Relaxed structures: P63/mmc Ti(10-10) on C2/m In2Ge2O7(110)

4 cells of Ti(10-10) on 2 of In2Ge2O7(110), with [1-21-3] along [1-10]; the film is strained by +2.6% and −2.8% in the plane and −0.3% along its normal. The learned potential PET-MAD placed the film on the substrate, for up to three pairs of terminations. DFT then relaxed up to 6 Å on each side of the interface, with the rest of the substrate held and the rest of the film rigid, and the same atoms of each slab alone.

The interface (Ge16In16O56Ti40), relaxed in r2SCAN+rVV10:
128
Lattice="-0.714 5.485 0 -9.877 0 0 0 0 46.08" pbc="T T F"
O -10.051 2.613 6.865
O -5.112 2.613 6.865
O -6.907 0.142 7.124
O -1.969 0.142 7.124
In -8.619 3.894 7.646
In -3.681 3.894 7.646
Ge -6.082 1.515 7.846
Ge -1.144 1.515 7.846
O -7.251 2.593 8.671
O -2.313 2.593 8.671
O -9.908 0.961 9.081
O -4.97 0.961 9.081
O -9.264 4.074 9.618
O -4.325 4.074 9.618
Ge -10.187 5.358 10.369
Ge -5.248 5.358 10.369
In -7.81 2.867 10.741
In -2.872 2.867 10.741
O -6.653 4.682 11.169
O -1.715 4.682 11.169
O -8.535 0.969 11.369
O -3.597 0.969 11.369
O -9.011 3.906 12.238
O -4.072 3.906 12.238
O -6.374 2.071 12.253
O -1.435 2.071 12.253
In -7.08 0.142 12.779
In -2.142 0.142 12.779
Ge -5.402 3.225 13.155
Ge -0.464 3.225 13.155
O -6.374 4.422 13.998
O -1.435 4.422 13.998
O -9.55 2.309 14.388
O -4.611 2.309 14.388
O -7.787 0.197 14.779
O -2.849 0.197 14.779
Ge -8.759 1.394 15.621
Ge -3.82 1.394 15.621
In -7.08 4.477 15.997
In -2.142 4.477 15.997
O -5.151 0.713 16.539
O -0.212 0.713 16.539
O -7.787 2.547 16.524
O -2.849 2.547 16.524
O -7.582 0.009 17.488
O -2.644 0.009 17.488
O -5.66 3.659 17.503
O -0.721 3.659 17.503
In -6.366 1.73 18.029
In -1.428 1.73 18.029
Ge -9.627 4.813 18.405
Ge -4.688 4.813 18.405
O -9.884 0.525 19.248
O -4.946 0.525 19.248
O -8.836 3.897 19.638
O -3.897 3.897 19.638
O -7.073 1.784 20.029
O -2.135 1.784 20.029
Ge -8.045 2.982 20.872
Ge -3.106 2.982 20.872
In -5.652 0.58 21.247
In -0.714 0.58 21.247
O -9.375 2.301 21.789
O -4.436 2.301 21.789
O -7.073 4.135 21.774
O -2.135 4.135 21.774
O -4.919 5.283 22.726
O -9.873 5.333 22.769
O -6.758 1.475 22.876
O -1.849 1.489 22.961
In -5.622 3.331 23.24
In -0.674 3.346 23.196
Ge -8.135 0.871 23.78
Ge -3.331 0.905 23.771
O -8.855 2.422 24.404
O -4.162 2.261 24.511
O -1.318 3.927 25.094
O -3.593 5.29 25.116
O -6.33 3.656 25.181
O -8.483 5.329 25.154
Ge -1.16 0.043 25.694
Ge -8.055 3.637 25.715
In -4.563 3.282 26.402
In -1.001 2.506 26.605
O -3.952 0.986 27.56
O -1.903 5.162 27.585
O -8.733 0.93 28.053
Ti -8.353 2.728 28.291
O -7.275 4.513 28.259
Ti -5.594 0.723 28.352
Ti -3.672 5.109 28.592
Ti -1.056 3.885 28.929
Ti -3.391 2.291 29.034
Ti -0.666 1.079 29.089
Ti -5.935 3.603 29.434
Ti -8.699 5.319 29.398
Ti -4.449 0.417 30.985
Ti -9.505 2.949 30.981
Ti -2.558 4.464 31.014
Ti -7.009 1.732 31.116
Ti -2.054 1.747 31.719
Ti -9.352 0.227 31.81
Ti -4.73 3.135 31.91
Ti -7.364 4.455 31.889
Ti -5.689 1.019 33.572
Ti -8.336 2.391 33.572
Ti -1.107 3.762 33.572
Ti -3.755 5.133 33.572
Ti -0.752 1.02 34.368
Ti -3.399 2.391 34.368
Ti -6.047 3.762 34.368
Ti -8.695 5.133 34.368
Ti -4.367 0.339 36.092
Ti -7.014 1.71 36.092
Ti -9.662 3.081 36.092
Ti -2.433 4.453 36.092
Ti -9.306 0.339 36.862
Ti -2.076 1.71 36.862
Ti -4.724 3.081 36.862
Ti -7.372 4.452 36.862
Ti -5.695 1.028 38.491
Ti -8.342 2.4 38.491
Ti -1.113 3.771 38.491
Ti -3.761 5.142 38.491
Ti -0.757 1.027 39.265
Ti -3.405 2.398 39.265
Ti -6.053 3.77 39.265
Ti -8.701 5.141 39.265

The strained slab of P63/mmc Ti(10-10) alone (Ti40), relaxed in r2SCAN+rVV10:
40
Lattice="-0.714 5.485 0 -9.877 0 0 0 0 24" pbc="T T F"
Ti -5.69 1.021 6.618
Ti -8.338 2.392 6.618
Ti -1.109 3.763 6.618
Ti -3.756 5.135 6.618
Ti -0.752 1.021 7.412
Ti -3.4 2.393 7.412
Ti -6.047 3.764 7.412
Ti -8.695 5.135 7.412
Ti -4.365 0.335 9.076
Ti -7.013 1.706 9.076
Ti -9.661 3.078 9.076
Ti -2.431 4.449 9.076
Ti -9.304 0.336 9.872
Ti -2.075 1.707 9.872
Ti -4.723 3.078 9.872
Ti -7.371 4.449 9.872
Ti -5.688 1.02 11.599
Ti -8.335 2.391 11.599
Ti -1.106 3.762 11.599
Ti -3.754 5.133 11.599
Ti -0.75 1.02 12.395
Ti -3.398 2.391 12.395
Ti -6.046 3.762 12.395
Ti -8.694 5.133 12.395
Ti -4.366 0.339 14.119
Ti -7.013 1.71 14.119
Ti -9.661 3.082 14.119
Ti -2.432 4.453 14.119
Ti -9.305 0.339 14.89
Ti -2.075 1.71 14.89
Ti -4.723 3.081 14.89
Ti -7.371 4.453 14.89
Ti -5.694 1.029 16.518
Ti -8.341 2.4 16.518
Ti -1.112 3.771 16.518
Ti -3.76 5.142 16.518
Ti -0.756 1.027 17.292
Ti -3.404 2.399 17.292
Ti -6.052 3.77 17.292
Ti -8.7 5.141 17.292
